Relaxed structures from a DFT study of atomic H adsorbed on Mo(110) precovered with 4.6 CN per nm²

They can include metastable forms and reference structures, such as a clean host or a free molecule. Learned potentials proposed many of the starting structures, and made any amorphous part.

A slab (C8Mo100N8), relaxed in rev-vdW-DF2 with the first 50 atoms held:
116
Lattice="13.6343 0 0 -4.5448 12.8545 0 0 0 22.5" pbc="T T F"
Mo 0 0 6
Mo 2.727 0 6
Mo 5.454 0 6
Mo 8.181 0 6
Mo 10.907 0 6
Mo -0.909 2.571 6
Mo 1.818 2.571 6
Mo 4.545 2.571 6
Mo 7.272 2.571 6
Mo 9.998 2.571 6
Mo -1.818 5.142 6
Mo 0.909 5.142 6
Mo 3.636 5.142 6
Mo 6.363 5.142 6
Mo 9.089 5.142 6
Mo -2.727 7.713 6
Mo 0 7.713 6
Mo 2.727 7.713 6
Mo 5.454 7.713 6
Mo 8.181 7.713 6
Mo -3.636 10.284 6
Mo -0.909 10.284 6
Mo 1.818 10.284 6
Mo 4.545 10.284 6
Mo 7.272 10.284 6
Mo 0.909 1.286 8.226
Mo 3.636 1.286 8.226
Mo 6.363 1.286 8.226
Mo 9.089 1.286 8.226
Mo 11.816 1.286 8.226
Mo 0 3.856 8.226
Mo 2.727 3.856 8.226
Mo 5.454 3.856 8.226
Mo 8.181 3.856 8.226
Mo 10.907 3.856 8.226
Mo -0.909 6.427 8.226
Mo 1.818 6.427 8.226
Mo 4.545 6.427 8.226
Mo 7.272 6.427 8.226
Mo 9.999 6.427 8.226
Mo -1.818 8.998 8.226
Mo 0.909 8.998 8.226
Mo 3.636 8.998 8.226
Mo 6.363 8.998 8.226
Mo 9.089 8.998 8.226
Mo -2.727 11.569 8.226
Mo 0 11.569 8.226
Mo 2.727 11.569 8.226
Mo 5.454 11.569 8.226
Mo 8.181 11.569 8.226
Mo 2.74 0.021 10.428
Mo 1.788 2.545 10.424
Mo 3.633 5.144 10.394
Mo 9.105 5.152 10.426
Mo 0.004 7.71 10.388
Mo 5.469 7.75 10.424
Mo 8.166 7.694 10.428
Mo 0.905 12.838 10.426
Mo 8.198 0.022 10.465
Mo 9.984 2.547 10.465
Mo -0.896 2.59 10.455
Mo 4.533 2.583 10.511
Mo 7.263 2.578 10.478
Mo -1.815 5.131 10.467
Mo 0.916 5.138 10.546
Mo 6.348 5.15 10.511
Mo -2.72 7.708 10.475
Mo 2.733 7.707 10.546
Mo -3.627 10.278 10.467
Mo -0.902 10.279 10.475
Mo 1.83 10.285 10.467
Mo 4.532 10.265 10.455
Mo 7.298 10.311 10.452
Mo 9.073 12.821 10.452
Mo 6.365 12.853 10.475
Mo 3.651 1.222 12.638
Mo 0.91 1.252 12.556
Mo 6.326 1.283 12.622
Mo 11.856 1.315 12.607
Mo 10.864 3.845 12.586
Mo 2.751 3.883 12.594
Mo 8.172 3.893 12.621
Mo 4.528 6.398 12.594
Mo 7.337 6.436 12.638
Mo 9.946 6.417 12.64
Mo -0.903 6.494 12.627
Mo 9.113 8.95 12.597
Mo 0.849 8.971 12.627
Mo 6.394 9.01 12.556
Mo 5.441 11.523 12.607
Mo -2.672 11.564 12.598
Mo -0.007 11.624 12.64
Mo 2.724 11.614 12.587
Mo 5.444 3.864 12.749
Mo 1.744 6.48 12.725
Mo -1.782 8.974 12.653
Mo 9.088 1.286 12.782
Mo 8.213 11.547 12.838
Mo -0.046 3.813 12.874
Mo 3.66 9.057 12.874
N 2.399 2.137 14.034
C 7.779 2.214 14.017
C 1.337 2.856 14.011
C -1.383 4.832 14.013
C 3.057 5.552 14.034
N 6.057 7.312 14.035
C 5.025 8.072 14.011
C 2.255 9.978 14.013
C 9.568 10.588 14.009
C 6.881 12.489 14.009
N 10.382 0.372 14.091
N 6.736 2.952 14.122
N 4.102 4.814 14.122
N 11.217 5.594 14.069
N -3.019 9.848 14.091
N 1.192 10.699 14.067
